Relaxed structures from a DFT study of an O vacancy near the interface of amorphous HfO2 on amorphous InGa3Zn2O8

They can include metastable forms and reference structures, such as a clean host or a free molecule. Learned potentials proposed many of the starting structures, and made any amorphous part.

A periodic cell (Ga60Hf80In20O319Zn40, charge +2), relaxed in HSE06:
519
Lattice="11 11 0 -11 11 0 0 0 25.96" pbc="T T T"
O -4.761 8.334 0.045
O -2.857 12.406 0.002
Ga 0.828 15.744 0.129
Ga 0.845 4.849 0.188
O 0.648 1.336 0.396
O 0.607 12.312 0.471
Ga -9.242 9.302 0.565
Ga 1.822 9.391 0.577
O 4.464 5.756 0.707
O -6.816 10.954 0.683
O 4.391 10.978 0.678
O 4.499 16.703 0.715
O 0.514 8.096 0.822
O 0.429 19.043 0.831
O -0.733 5.851 0.939
O -7.599 8.416 0.889
O 3.452 8.466 0.896
O -0.724 16.751 0.859
Zn 4.787 12.882 1.029
In -1.25 2.429 1.125
Zn -6.294 12.825 1.109
In -1.222 13.399 1.104
O -3.323 9.949 1.324
O 7.737 9.931 1.258
O -3.787 16.722 1.507
O 1.809 16.472 1.605
O 1.812 5.503 1.663
O -3.824 5.841 1.724
Zn 7.075 7.883 1.701
Zn 7.31 11.809 1.696
Zn -3.95 7.939 1.831
Zn -3.71 11.836 1.758
In -1.222 20.752 1.808
In -1.233 9.787 1.87
O -9.982 10.335 1.938
O 1.039 10.347 1.989
Zn -5.313 15.566 2.017
Ga -6.547 9.738 2.104
Ga 4.542 9.756 2.099
Zn 5.711 15.551 2.105
Ga -9.62 12.264 2.158
Ga 1.405 12.274 2.199
O -7.882 13.002 2.249
O 3.156 13.002 2.203
O -4.804 13.598 2.154
O 6.232 13.605 2.162
Ga 0.5 17.713 2.217
Ga 0.503 6.772 2.261
O -2.03 18.7 2.301
O 0.58 3.012 2.406
In 3.457 6.761 2.438
O -1.99 7.777 2.355
O 0.589 14.026 2.403
In 3.443 17.727 2.433
O -1.664 11.827 2.485
O 9.347 11.823 2.469
O -2.11 14.684 2.519
Ga -2.137 16.57 2.479
O -2.099 3.715 2.567
Ga -2.114 5.598 2.558
Zn 2.607 3.836 2.713
Zn 2.606 14.83 2.684
O 5.247 8.041 2.833
O -5.814 8.052 2.85
O -5.274 11.028 2.989
O 5.809 11.028 2.994
O 1.722 7.835 3.14
O 1.698 18.8 3.109
O 4.231 4.91 3.344
O 4.212 15.902 3.364
O -0.411 5.783 3.54
O -7.695 10.113 3.492
O 3.368 10.146 3.471
O -0.448 16.772 3.501
Zn 7.56 13.843 3.641
Zn -3.47 13.88 3.617
Ga -9.532 9.6 3.72
Ga 1.538 9.635 3.736
Zn 4.073 11.989 3.722
Zn -7.006 11.947 3.769
Ga 0.158 4.061 3.898
Ga 0.147 15.064 3.892
O -0.728 20.579 3.939
O -0.735 9.628 4.007
O -9.851 11.717 4.077
O 1.165 11.745 4.1
O -2.89 17.005 4.221
O -2.813 6.046 4.312
In -1.981 7.958 4.513
Ga -4.283 10.637 4.473
Ga 6.762 10.626 4.488
In -0.927 11.774 4.523
In 10.075 11.758 4.493
In -1.975 18.894 4.457
O 1.897 4.292 4.564
O 1.88 15.296 4.551
Ga -5.602 7.858 4.708
Ga 5.446 7.854 4.697
O -3.945 8.869 4.663
O 7.095 8.86 4.69
O 3.491 6.907 4.868
O -2.991 11.939 4.942
O 8.028 11.957 4.946
O 3.468 17.902 4.879
O -0.741 2.943 5.043
O -0.767 13.959 5.038
Ga 3.472 5.06 5.147
O -4.406 14.537 5.109
O 6.602 14.567 5.097
Ga 3.448 16.055 5.156
O -7.351 12.936 5.316
O 3.684 12.954 5.28
Ga -3.79 5.191 5.565
O 1.614 9.291 5.581
Ga -3.796 16.17 5.55
O 1.57 20.265 5.57
O -5.108 6.436 5.721
O 5.902 6.43 5.724
O -5.15 11.24 5.977
O 5.876 11.238 5.977
In -9.139 12.222 6.032
In 1.906 12.248 6.03
Ga 2.772 8.024 6.123
Ga 2.75 19.028 6.124
Zn -5.953 13.884 6.186
Zn 5.066 13.902 6.172
O -6.444 8.695 6.334
O 4.579 8.693 6.329
O -1.293 18.87 6.417
O -0.215 0.301 6.541
O -1.282 7.904 6.462
O -0.2 11.328 6.565
Zn 0.011 9.322 6.68
Zn -0.017 20.295 6.682
Ga -0.565 3.392 6.809
O 4.074 4.531 6.824
Ga -3.561 12.101 6.76
Ga 7.454 12.109 6.772
Ga -0.557 14.396 6.807
O 4.066 15.53 6.827
Ga -6.278 10.379 7.112
Ga 4.741 10.377 7.104
O 1.014 2.598 7.348
O -0.463 5.139 7.29
O -3.058 5.191 7.282
O 1.051 13.643 7.316
O -0.46 16.141 7.292
O -3.049 16.179 7.261
Zn -5.341 7.25 7.41
Zn 5.66 7.245 7.411
O -7.998 10.982 7.381
O 3.027 11.001 7.385
O -1.923 2.319 7.577
Ga -1.875 6.609 7.62
O -4.676 13.319 7.586
O -1.911 13.328 7.585
O 6.32 13.325 7.578
Ga -1.88 17.605 7.613
O 2.047 7.437 7.7
O 2.04 18.442 7.708
O -2.7 10.771 7.791
O 8.309 10.765 7.795
O 7.403 7.648 8.24
O -3.605 7.654 8.244
Ga -1.089 11.646 8.209
Ga 9.924 11.641 8.199
Zn 0.924 5.905 8.261
Zn 0.924 16.91 8.263
O -5.23 10.4 8.602
O 5.778 10.397 8.6
In -3.314 3.614 8.688
O 0.405 9.831 8.66
In -3.303 14.61 8.69
O 0.397 20.833 8.657
Ga 4.229 4.684 8.757
Ga 4.226 15.685 8.756
O -6.449 6.673 8.886
O 4.544 6.664 8.884
Ga -3.557 9.428 8.852
Ga 7.445 9.423 8.851
Ga -8.807 10.352 8.912
Ga 2.203 10.352 8.905
Zn 1.787 2.676 9.03
Zn 1.787 13.67 9.018
O -0.805 6.904 9.207
Zn -5.496 12.529 9.19
Zn 5.489 12.527 9.179
O -7.221 13.898 9.15
O 3.778 13.899 9.159
O -0.8 17.911 9.199
Ga 2.848 7.403 9.438
Ga 2.857 18.409 9.432
O 2.359 5.486 9.589
O -7.543 9.193 9.583
O 3.456 9.186 9.587
O -4.971 15.656 9.552
O 6.018 15.657 9.563
O 2.379 16.486 9.579
Ga -0.28 8.706 9.999
O -9.02 11.796 9.987
O 1.962 11.798 9.971
O -1.09 12.015 10.044
O 9.923 12.013 10.033
Ga -0.271 19.711 10.009
O -2.051 9.34 10.119
O 8.957 9.338 10.125
O -3.812 13.085 10.13
O 7.182 13.071 10.107
In -4.659 6.665 10.178
In 6.342 6.66 10.172
O -2.136 4.177 10.455
O -4.567 8.864 10.49
O 6.432 8.854 10.481
O -2.119 15.175 10.466
O 1.33 7.858 10.59
O 1.344 18.854 10.589
Ga -1.444 5.884 10.677
Ga -6.138 9.898 10.672
Ga 4.862 9.892 10.682
Ga -1.431 16.888 10.675
O 1.127 3.168 10.772
O -6.151 11.715 10.779
O 4.835 11.711 10.766
O 1.141 14.176 10.761
Ga -2.675 11.971 11.038
Ga 8.327 11.953 11.002
Zn -10.497 11.501 11.146
Zn 0.497 11.47 11.137
O -2.844 6.881 11.181
In -7.646 13.033 11.189
In 3.338 13.024 11.189
O -2.841 17.874 11.171
Ga 1.844 4.845 11.384
Ga 1.86 15.851 11.355
Zn -3.729 14.514 11.608
Zn 7.261 14.484 11.586
O 3.532 4.06 11.677
O -0.02 5.347 11.691
Ga -3.037 8.837 11.672
Ga 7.962 8.825 11.667
O 3.52 15.046 11.714
O 0.016 16.369 11.668
O 0.087 9.633 11.848
O 0.131 20.652 11.841
O -5.881 6.695 11.866
O 5.124 6.699 11.857
In -0.693 3.161 12.034
In -0.672 14.171 12.026
O -3.25 10.716 12.246
O 7.714 10.71 12.203
O -6.494 9.384 12.385
O 4.523 9.386 12.398
Ga 4.728 5.095 12.509
Ga 1.133 8.082 12.481
O -2.607 13.129 12.544
O 8.416 13.11 12.499
Ga 4.74 16.082 12.51
Ga 1.174 19.089 12.476
O 2.1 6.381 12.811
O 0.044 12.335 12.833
O 2.128 17.368 12.815
O 0.078 1.337 12.868
O 2.868 11.979 12.916
O -8.085 12.042 12.959
O -4.82 15.1 13
O 6.195 15.087 12.984
Zn -5.305 8.086 13.185
Zn 5.712 8.076 13.182
O 1.32 3.792 13.357
O -0.413 7.44 13.398
O -3.409 8.287 13.359
O 7.612 8.284 13.358
O 1.251 14.738 13.392
O -0.371 18.471 13.381
Zn 10.443 10.442 13.469
Zn -0.605 10.46 13.46
Zn 3.453 10.24 13.637
Zn -7.507 10.285 13.631
O -1.328 15.302 13.725
O -1.27 4.223 13.803
Hf 0.273 16.574 13.832
Hf 0.26 5.564 13.855
Hf 1.661 2.04 14.108
O 2.096 8.671 14.053
Hf 7.477 11.799 14.075
Hf -3.507 11.853 14.118
Hf 1.647 12.961 14.108
O 2.146 19.663 14.06
O 4.247 5.3 14.337
O 4.31 16.302 14.353
Zn -2.09 7.476 14.466
Zn -2.033 18.572 14.505
Hf 3.17 7.001 14.697
O 8.97 10.682 14.734
O 5.832 13.01 14.723
Hf 3.196 17.963 14.694
O -2.015 10.757 14.779
O -5.179 13.049 14.758
O -6.064 8.004 14.992
O 4.933 7.963 14.964
O 0.536 10.805 15.033
Hf 5.658 14.988 15.042
O -10.477 10.737 15.095
Hf -5.388 15.033 15.053
O -4.825 10.649 15.32
O 6.162 10.604 15.273
O 8.572 13.134 15.325
O 1.673 16.728 15.342
O 1.667 5.742 15.353
O -2.387 13.195 15.405
O 3.226 13.558 15.415
O 3.278 10.641 15.543
O -7.665 10.651 15.536
O -7.837 13.563 15.515
O -3.727 5.027 15.573
O -0.948 5.966 15.611
O -3.796 16.115 15.563
O -0.927 17.037 15.567
Hf -1.963 15.243 15.672
O 0.571 2.114 15.819
Hf -1.912 4.114 15.772
O 0.644 13.084 15.872
O -3.085 7.902 16.105
Hf -9.367 9.473 16.148
Hf 10.002 11.847 16.111
Hf -6.337 12.023 16.137
Hf 4.677 11.97 16.103
O -3.025 18.932 16.142
Hf 1.55 9.516 16.19
Hf -0.962 11.907 16.156
Hf -4.844 8.884 16.432
Hf 6.173 8.857 16.421
O 2.735 7.766 16.609
O 2.724 18.676 16.613
O 0.022 8.073 16.695
O 0.025 19.157 16.726
O -0.064 15.127 16.899
O -0.039 4.107 17.029
Hf 0.664 6.167 17.047
Hf 0.696 17.259 17.04
Hf 1.99 14.069 17.097
O -5.606 14.942 17.056
O 5.419 14.975 17.057
Hf 1.881 2.989 17.189
O -0.861 10.304 17.344
O 10.055 10.403 17.538
O -5.506 7.191 17.567
O 5.475 7.181 17.558
Hf -1.858 8.393 17.628
O 6.019 12.199 17.616
O -2.58 15.225 17.613
O -2.554 4.297 17.705
O -5.021 12.214 17.671
Hf -1.869 19.501 17.747
Hf -4.181 5.603 17.799
O 3.597 12.875 17.808
Hf -4.19 16.615 17.795
O -1.424 1.861 17.889
O 7.46 9.649 17.943
O 4.915 9.716 17.904
O -8.8 10.099 17.901
O 2.027 10.221 17.944
O -7.481 12.855 17.909
O 2.158 4.86 18.018
O -5.994 9.701 17.975
O -3.38 9.723 17.999
O 2.157 15.885 17.998
O -1.32 12.669 18.232
Hf 3.694 8.094 18.435
Hf -7.315 8.059 18.469
O 1.088 1.804 18.625
O 1.271 13.045 18.602
O -2.762 17.808 18.645
O -2.727 6.855 18.677
Hf -0.911 14.68 18.696
Hf 5.325 13.822 18.805
Hf -5.718 13.858 18.834
O -0.237 16.743 18.845
Hf -0.941 3.666 18.881
O -0.261 5.826 18.906
O 1.656 7.585 19.008
O 1.656 18.486 19.008
Hf -4.625 10.921 19.247
Hf -1.08 10.898 19.238
Hf 6.415 10.923 19.22
Hf -8.328 11.486 19.342
Hf 10.08 11.453 19.27
Hf 2.65 11.647 19.293
O -4.979 15.804 19.416
O 6.082 15.762 19.426
O -0.863 8.768 19.464
O -0.881 19.369 19.548
O 3.801 6.462 19.679
O 3.813 17.423 19.672
O 6.942 13.082 19.821
Hf 1.751 5.678 19.916
O -4.085 13.193 19.852
Hf 1.727 16.58 19.913
O -6.358 11.933 20.032
O 4.627 11.945 19.964
O -7.727 9.407 20.102
O 3.202 9.454 20.104
O 8.38 10.797 20.121
O -2.163 15.451 20.103
O -10.219 10.759 20.159
O 0.646 10.969 20.244
O 0.709 3.949 20.326
O -2.148 4.537 20.255
O -2.742 10.968 20.312
O 4.189 14.418 20.41
O 0.5 14.809 20.357
Hf -1.562 17.429 20.395
O -1.133 2.112 20.475
Hf -1.567 6.473 20.469
Hf 1.051 8.848 20.511
O -6.807 14.428 20.464
Hf 0.924 19.741 20.519
O -4.901 9.701 20.938
O 6.148 9.718 20.908
Hf 4.699 5.333 21.179
O 0.382 6.912 21.228
O -8.62 12.605 21.181
O 2.366 12.599 21.197
Hf 4.728 16.292 21.167
O 0.384 17.719 21.249
O -2.946 7.686 21.33
Hf 7.634 14.237 21.307
Hf -3.384 14.336 21.298
O -2.905 18.64 21.327
Hf 0.571 2.328 21.539
Hf 0.525 13.207 21.584
O 2.629 16.522 21.711
O 2.607 5.605 21.751
Hf 8.13 9.594 21.79
Hf -6.657 9.011 21.885
Hf 4.38 9.064 21.866
O -0.837 9.511 21.938
Hf -3.001 9.62 21.872
O -4.409 15.937 21.944
O -0.69 20.426 21.923
O -4.36 4.89 21.965
O -5.733 7.15 22.012
O 5.264 7.18 22.015
Hf -6.775 12.981 22.012
Hf 4.234 13.003 22.006
O -1.578 13.719 22.124
O 2.268 19.385 22.121
O 2.271 8.474 22.158
O -1.897 16.58 22.41
O -1.863 5.703 22.458
O 4.289 10.963 22.528
O 6.25 13.151 22.514
O -6.756 10.942 22.56
O -4.648 13.15 22.594
Hf -3.793 6.638 22.946
O -6.767 14.927 22.919
O 4.254 14.959 22.89
Hf -3.781 17.663 22.932
O -2.283 2.809 22.959
O 0.469 3.482 23.138
Hf 1.607 6.799 23.078
O 0.826 14.353 23.128
Hf 1.636 17.708 23.051
O 0.422 0.931 23.23
O 0.385 11.876 23.294
O 7.144 8.715 23.425
O -3.893 8.67 23.506
O 8.712 10.702 23.464
O -2.439 10.743 23.555
Hf -1.11 15.166 23.581
Hf -0.463 10.138 23.747
Hf -0.291 21.107 23.739
Hf -1.349 4.383 23.886
O 0.323 8.249 23.987
O -6.792 8.877 24.025
O 4.256 8.914 24.008
O 3.275 12.695 24.043
O 0.35 19.128 23.953
O -7.849 12.674 24.055
O 3.09 6.367 24.378
Hf 7.12 13.216 24.428
O -2.946 14.806 24.443
O 0.267 16.678 24.394
O 3.075 17.287 24.402
O 0.301 5.809 24.5
O -5.222 5.939 24.457
O 5.786 5.922 24.463
Hf -7.165 10.804 24.585
Hf 4.035 10.851 24.582
Hf -4.147 13.13 24.575
Hf 1.246 2.173 24.674
O -2.531 6.6 24.714
O 6.144 11.301 24.68
Hf 1.377 12.994 24.729
O -2.593 17.687 24.694
Hf 4.081 4.518 24.781
O -5.008 11.24 24.779
Hf 4.117 15.419 24.788
O -9.162 10.231 24.947
O -2.99 3.972 25.031
Hf 7.538 9.904 25.102
O 2.009 10.45 25.056
Hf -3.57 9.864 25.193
Hf -0.821 18.275 25.337
Hf -6.406 7.399 25.354
Hf -0.818 7.357 25.41
Hf 4.643 7.446 25.355
O 5.433 13.991 25.422
O -0.359 14.38 25.411
O -0.344 3.497 25.54
O 2.297 3.829 25.457
O -1.468 9.382 25.517
O -5.662 14.03 25.521
O 2.323 14.724 25.511
O -1.377 20.36 25.454
Zn -3.654 16.302 25.608
Zn -3.805 5.513 25.816
O 6.275 8.392 25.933
O 8.241 12.338 25.901
